Relaxed structures from a DFT study of these cases:
- Ru in place of one Cu atom in the top plane of the Cu(111) surface
- Ru in place of one Cu atom 2.1 Å below the Cu(111) surface
- Ru in place of one Cu atom 4.1 Å below the Cu(111) surface

They can include metastable forms, forms that only their symmetry keeps from distorting, and reference structures, such as a clean host or a free molecule. Many lattices were held, and may come from another functional. Learned potentials proposed many of the starting structures, and made any amorphous part.

A slab (53 Cu and 1 Ru atoms), relaxed in rev-vdW-DF2 with the first 18 atoms held:
54
Lattice="7.6515 0 0 -3.8258 6.6264 0 0 0 23.9" pbc="T T F"
Cu 0 0 5.5
Cu 2.55 0 5.5
Cu 5.101 0 5.5
Cu -1.275 2.209 5.5
Cu 1.275 2.209 5.5
Cu 3.826 2.209 5.5
Cu -2.55 4.418 5.5
Cu 0 4.418 5.5
Cu 2.55 4.418 5.5
Cu 0 1.472 7.583
Cu 2.551 1.472 7.583
Cu 5.101 1.472 7.583
Cu -1.275 3.681 7.583
Cu 1.275 3.681 7.583
Cu 3.826 3.681 7.583
Cu -2.551 5.89 7.583
Cu 0 5.89 7.583
Cu 2.55 5.89 7.583
Cu 1.275 0.736 9.664
Cu 3.823 0.739 9.667
Cu 6.376 0.739 9.668
Cu -0.002 2.942 9.668
Cu 2.551 2.942 9.667
Cu 5.1 2.945 9.674
Cu -1.279 5.153 9.668
Cu 1.274 5.153 9.662
Cu 3.828 5.153 9.668
Cu 5.099 0.001 11.745
Cu -0.004 4.415 11.745
Cu 2.55 4.415 11.745
Cu 0 0 11.753
Cu 2.547 0 11.753
Cu 1.274 2.206 11.753
Cu 3.825 2.208 11.766
Cu 6.374 2.209 11.767
Cu 5.1 4.415 11.767
Cu -0.003 1.472 13.848
Cu 2.549 1.472 13.848
Cu 1.272 3.676 13.817
Cu -2.553 5.887 13.848
Cu -0.006 5.89 13.817
Cu 2.551 5.89 13.817
Cu 5.098 1.473 13.853
Cu -1.279 3.679 13.854
Cu 3.825 3.678 13.853
Cu 1.273 0.735 15.92
Cu 3.815 0.74 15.93
Cu 6.379 0.74 15.929
Cu -0.005 2.935 15.931
Cu 2.548 2.934 15.93
Cu 5.098 2.943 15.918
Cu -1.286 5.155 15.931
Ru 1.272 5.152 15.885
Cu 3.83 5.154 15.929

A slab (53 Cu and 1 Ru atoms), relaxed in rev-vdW-DF2 with the first 18 atoms held:
54
Lattice="7.6515 0 0 -3.8258 6.6264 0 0 0 23.9" pbc="T T F"
Cu 0 0 5.5
Cu 2.55 0 5.5
Cu 5.101 0 5.5
Cu -1.275 2.209 5.5
Cu 1.275 2.209 5.5
Cu 3.826 2.209 5.5
Cu -2.55 4.418 5.5
Cu 0 4.418 5.5
Cu 2.55 4.418 5.5
Cu 0 1.472 7.583
Cu 2.551 1.472 7.583
Cu 5.101 1.472 7.583
Cu -1.275 3.681 7.583
Cu 1.275 3.681 7.583
Cu 3.826 3.681 7.583
Cu -2.551 5.89 7.583
Cu 0 5.89 7.583
Cu 2.55 5.89 7.583
Cu 1.276 0.736 9.664
Cu 3.825 0.737 9.667
Cu 6.374 0.736 9.664
Cu -0.001 2.947 9.664
Cu 2.551 2.946 9.671
Cu 5.1 2.946 9.671
Cu -1.276 5.153 9.668
Cu 1.275 5.153 9.668
Cu 3.825 5.153 9.671
Cu 2.546 0.002 11.746
Cu 5.103 0.002 11.746
Cu 7.65 0 11.746
Cu 1.275 2.21 11.746
Cu 6.374 2.21 11.746
Cu -0.001 4.414 11.746
Cu 3.825 2.212 11.759
Cu 2.551 4.416 11.76
Cu 5.098 4.416 11.76
Cu -0.002 1.474 13.826
Cu 2.54 1.493 13.839
Cu 5.107 1.492 13.839
Cu -1.29 3.664 13.84
Cu 1.286 3.665 13.84
Cu 3.824 3.681 13.846
Cu -2.573 5.889 13.839
Cu 2.569 5.889 13.839
Ru -0.002 5.891 13.876
Cu 1.262 0.745 15.896
Cu 6.386 0.745 15.896
Cu 3.823 0.758 15.935
Cu -0.002 2.932 15.896
Cu 2.554 2.949 15.921
Cu 5.093 2.949 15.922
Cu -1.297 5.144 15.935
Cu 1.292 5.144 15.935
Cu 3.824 5.148 15.92

A slab (53 Cu and 1 Ru atoms), relaxed in rev-vdW-DF2 with the first 18 atoms held:
54
Lattice="7.6515 0 0 -3.8258 6.6264 0 0 0 23.9" pbc="T T F"
Cu 0 0 5.5
Cu 2.55 0 5.5
Cu 5.101 0 5.5
Cu -1.275 2.209 5.5
Cu 1.275 2.209 5.5
Cu 3.826 2.209 5.5
Cu -2.55 4.418 5.5
Cu 0 4.418 5.5
Cu 2.55 4.418 5.5
Cu 0 1.472 7.583
Cu 2.551 1.472 7.583
Cu 5.101 1.472 7.583
Cu -1.275 3.681 7.583
Cu 1.275 3.681 7.583
Cu 3.826 3.681 7.583
Cu -2.551 5.89 7.583
Cu 0 5.89 7.583
Cu 2.55 5.89 7.583
Cu 1.277 0.737 9.668
Cu 3.825 0.738 9.675
Cu 6.374 0.737 9.668
Cu 0 2.94 9.662
Cu 2.552 2.944 9.675
Cu 5.099 2.944 9.675
Cu -1.28 5.156 9.662
Cu 1.279 5.156 9.662
Cu 3.825 5.151 9.668
Cu -0.001 0 11.76
Cu 2.543 0.015 11.766
Cu 5.108 0.015 11.766
Cu 1.284 2.194 11.766
Cu 3.825 2.208 11.761
Cu 6.366 2.195 11.766
Ru 0 4.417 11.794
Cu 2.567 4.416 11.766
Cu 5.084 4.416 11.766
Cu -0.001 1.474 13.852
Cu 2.553 1.474 13.861
Cu 5.096 1.474 13.861
Cu -1.284 3.676 13.893
Cu 1.282 3.676 13.893
Cu 3.825 3.677 13.861
Cu -2.55 5.889 13.852
Cu -0.001 5.898 13.893
Cu 2.548 5.889 13.852
Cu 1.273 0.735 15.915
Cu 3.825 0.739 15.935
Cu 6.376 0.735 15.915
Cu -0.001 2.942 15.946
Cu 2.552 2.943 15.935
Cu 5.097 2.943 15.936
Cu -1.279 5.155 15.946
Cu 1.277 5.155 15.946
Cu 3.825 5.155 15.915
